Relaxed surfaces of Cu2BeGeSe4 (I-4)

Miller indices refer to the conventional cell with roughly a = 5.5 Å, c = 10.8 Å. A slab's termination, or an adsorbate's site, needn't be the most stable one. Unless it was free, the lattice is the bulk crystal's, which may come from another functional.

A (101) slab (3 Be, 6 Cu, 3 Ge and 12 Se atoms), relaxed in r2SCAN with the first 10 atoms held:
24
Lattice="5.5038 0 0 -2.7519 6.0164 0 0 0 28.1865" pbc="T T F"
Cu 0 5.878 11.328
Se -1.31 3.967 11.964
Be 0 2.24 12.552
Se 4.192 0.515 13.137
Ge 2.752 4.619 13.775
Se 1.31 2.766 14.297
Cu 2.752 0.982 14.999
Se -1.44 5.212 15.702
Cu 0 3.36 16.222
Se 4.194 1.449 16.859
Se 1.407 0.418 7.158
Se -1.328 2.979 8.114
Be -0.348 4.906 8.267
Ge 0.007 1.155 8.84
Se 1.385 5.265 9.504
Cu 2.832 3.418 10.029
Se 1.299 1.717 10.824
Be 2.767 5.757 17.428
Se 1.457 4.002 18.037
Ge 2.816 2.113 18.713
Se 1.384 0.203 19.196
Cu -0.279 4.07 19.582
Cu -0.096 1.491 20.287
Se 3.702 2.806 20.849

A (110) slab (6 Be, 12 Cu, 6 Ge and 24 Se atoms), relaxed in r2SCAN:
48
Lattice="7.7835 0 0 0 10.7002 0 0 0 25.8152" pbc="T T F"
Se 0.164 4.281 7.115
Se 6.034 8.849 7.754
Ge 2.309 3.453 8.045
Cu 0.01 2.199 8.23
Se 1.966 1.038 8.761
Se 5.558 1.533 8.844
Be 7.703 5.546 8.898
Se 1.763 6.854 8.891
Se 5.791 6.744 9.038
Cu 7.508 10.522 8.989
Cu 3.669 5.481 9.167
Be 5.074 10.103 9.205
Cu 1.855 2.651 10.6
Se 7.758 4.223 10.822
Ge 5.843 2.744 10.91
Ge 2.005 8.03 10.927
Se 3.971 9.437 10.976
Se 3.846 4.102 11.084
Cu 5.863 7.926 11.118
Se 0.025 9.399 11.106
Se 5.935 1.239 12.772
Se 1.83 1.38 12.825
Be 0.057 0.036 12.866
Cu 0.055 5.449 12.865
Be 3.835 5.386 12.949
Cu 3.837 0.099 12.951
Se 5.74 6.589 13.043
Se 2.062 6.73 12.99
Cu 5.813 2.576 14.697
Se 3.867 4.049 14.709
Se 0.045 9.452 14.731
Se 7.704 4.087 14.839
Ge 1.887 2.68 14.888
Ge 5.832 8.094 14.905
Se 3.917 9.574 14.993
Cu 2.037 8.001 15.215
Cu 0.222 0.131 16.648
Be 6.601 4.753 16.61
Se 5.884 1.393 16.778
Cu 4.167 5.172 16.826
Be 3.973 0.196 16.917
Se 2.129 1.504 16.925
Se 6.117 6.883 16.972
Se 1.926 6.388 17.055
Cu 3.881 7.549 17.585
Ge 1.582 8.803 17.77
Se 5.641 3.499 18.061
Se 3.728 9.631 18.7

A (101) slab (6 Be, 12 Cu, 6 Ge and 24 Se atoms), relaxed in r2SCAN with the first 22 atoms held:
48
Lattice="6.6158 0 0 -2.0372 10.0101 0 0 0 28.8228" pbc="T T F"
Se 3.302 3.099 11.444
Se -1.025 8.104 11.444
Cu 1.019 2.56 11.964
Cu 3.308 7.565 11.964
Se -0.174 4.547 12.601
Se 2.115 9.552 12.601
Be 4.327 4.073 13.188
Be 0 9.078 13.188
Se 1.014 0.979 13.774
Se 3.303 5.984 13.774
Ge 5.345 0.581 14.411
Ge 1.019 5.586 14.411
Se 4.26 2.663 14.934
Se -0.066 7.668 14.934
Cu 2.037 2.094 15.635
Cu 4.327 7.099 15.635
Se 1.012 4.147 16.338
Se 3.302 9.152 16.338
Cu 5.345 3.607 16.859
Cu 1.019 8.612 16.859
Se 1.863 0.589 17.495
Se 4.152 5.594 17.495
Se 2.087 3.734 7.717
Se 4.423 8.515 7.715
Cu 3.247 1.938 8.447
Se 5.589 5.011 8.705
Se 1.232 9.72 8.706
Be 0.282 3.304 8.88
Be 2.724 8.152 8.894
Ge -1.042 9.471 9.493
Ge 3.413 4.58 9.553
Se -0.099 1.569 10.078
Se 2.171 6.554 10.153
Cu 4.202 1.014 10.644
Cu -0.125 6.008 10.7
Be 6.387 0.113 18.105
Be 2.078 5.104 18.143
Se 5.356 2.014 18.649
Se 0.967 7.007 18.647
Ge 3.052 1.695 19.34
Ge -1.3 6.496 19.408
Se 4.168 8.627 19.787
Se 2.065 3.778 19.904
Cu -0.252 3.594 20.055
Cu 1.756 8.584 20.169
Cu -0.66 9.478 20.851
Se 5.323 5.267 21.307
Se 3.275 0.497 21.402

A (112) slab (4 Be, 8 Cu, 4 Ge and 16 Se atoms), relaxed in r2SCAN with the first 16 atoms held:
32
Lattice="6.6158 0 0 0 7.7835 0 0 0 24.4844" pbc="T T F"
Se 6.549 3.893 10.217
Se 3.303 1.854 10.374
Se 3.302 5.929 10.376
Se 6.441 7.782 10.366
Be 4.327 0 11.12
Ge 1.019 1.946 11.12
Cu 4.327 3.892 11.12
Cu 1.019 5.838 11.12
Se 4.26 0.001 13.364
Se 1.012 2.038 13.523
Se 4.152 3.89 13.513
Se 1.014 5.746 13.521
Cu 2.037 0 14.267
Cu 5.345 1.946 14.267
Be 2.037 3.892 14.267
Ge 5.345 5.838 14.267
Se 2.233 7.745 7.03
Se 5.622 2.007 7.227
Se 2.127 3.865 7.171
Se 5.566 5.707 7.183
Cu 3.379 1.891 7.892
Ge 3.288 5.815 7.937
Cu 6.608 7.767 7.909
Be 6.605 3.832 7.951
Se 2.023 3.927 16.487
Se 1.823 0.203 16.7
Se 5.169 1.928 16.732
Se 5.319 6.015 16.702
Be 6.326 0.164 16.815
Cu 6.353 3.902 16.822
Cu 2.987 6.014 16.769
Ge 2.936 2.094 17.918

A (123) slab (6 Be, 12 Cu, 6 Ge and 24 Se atoms), relaxed in r2SCAN with the first 18 atoms held:
48
Lattice="6.6158 0 0 -2.2893 12.092 0 0 0 26.154" pbc="T T F"
Se -0.186 1.872 10.981
Be -0.252 9.973 11.122
Se 0.773 11.956 11.357
Ge 3.056 8.094 11.628
Se 4.249 10.17 11.85
Cu -0.252 6.215 12.135
Se 0.771 8.377 12.324
Cu 3.056 4.336 12.641
Se 4.141 6.449 13.007
Be -0.252 2.457 13.147
Se 0.773 4.441 13.383
Ge 3.056 0.579 13.654
Se 4.249 2.655 13.875
Cu 4.074 10.792 14.16
Se 0.771 0.861 14.35
Cu 0.767 8.913 14.667
Se 1.852 11.025 15.032
Be 4.074 7.034 15.173
Ge -1.137 10.983 7.109
Se 5.31 2.829 7.318
Be 4.262 0.967 7.704
Se 2.129 1.068 7.67
Se 3.151 11.304 8.144
Cu 2.025 9.368 8.648
Se -0.265 9.473 8.968
Cu -1.257 7.408 9.167
Se 3.032 7.325 9.304
Ge 5.364 3.441 9.517
Be 2.074 5.414 9.687
Se -0.067 5.535 9.789
Cu 1.983 1.515 9.991
Se 3.088 3.677 10.349
Cu 3.069 11.821 10.498
Se -1.52 9.036 15.431
Ge 0.835 5.062 15.702
Se 1.971 7.207 15.906
Cu 3.983 3.135 16.251
Se 5.11 5.356 16.321
Cu 0.648 1.492 16.736
Se 1.825 3.533 17.166
Be 1.767 11.714 17.201
Se 5.057 1.518 17.527
Ge -1.584 9.904 17.735
Cu 1.368 8.298 17.886
Se -0.379 11.939 17.949
Cu -0.919 6.75 17.987
Se 2.766 10.132 18.454
Se -0.495 8.475 19.326

A (110) slab (6 Be, 12 Cu, 6 Ge and 24 Se atoms), relaxed in r2SCAN:
48
Lattice="7.7835 0 0 0 10.7002 0 0 0 25.8177" pbc="T T F"
Se 2.005 6.549 6.947
Se 5.642 6.721 7.132
Cu 7.735 5.766 7.597
Be 3.779 5.716 7.689
Ge 1.893 2.337 8.643
Se 3.82 3.947 8.919
Cu 1.941 7.946 8.855
Se 0.013 9.431 8.86
Ge 5.854 8.113 9.062
Se 3.875 9.456 9.069
Se 0.052 4.017 9.165
Cu 5.815 2.955 9.515
Se 2.041 1.265 10.921
Cu 3.894 5.283 10.915
Se 1.869 6.606 10.928
Cu 0.07 10.595 10.908
Be 3.817 10.613 10.944
Se 5.772 1.152 11.001
Be 7.773 5.346 10.956
Se 5.909 6.606 10.984
Se 0.009 4.047 12.815
Cu 1.938 2.627 12.881
Ge 5.84 2.62 12.919
Ge 1.943 7.97 12.898
Cu 5.846 7.977 12.936
Se 3.892 9.385 12.853
Se 3.892 4.035 12.965
Se 7.774 9.397 13.003
Se 1.875 1.256 14.834
Se 2.011 6.502 14.817
Se 5.914 1.256 14.89
Cu 7.714 5.245 14.91
Be 3.966 5.263 14.873
Se 5.742 6.615 14.897
Cu 3.89 10.633 14.903
Be 0.011 10.696 14.862
Cu 1.969 8.305 16.303
Se 3.909 4.105 16.749
Se 7.732 9.367 16.653
Ge 1.93 2.763 16.756
Se 3.963 9.297 16.899
Cu 5.842 2.596 16.963
Se 7.77 4.081 16.958
Ge 5.89 7.687 17.174
Be 4.005 0.366 18.129
Cu 0.048 0.416 18.22
Se 2.142 1.371 18.686
Se 5.779 1.199 18.871
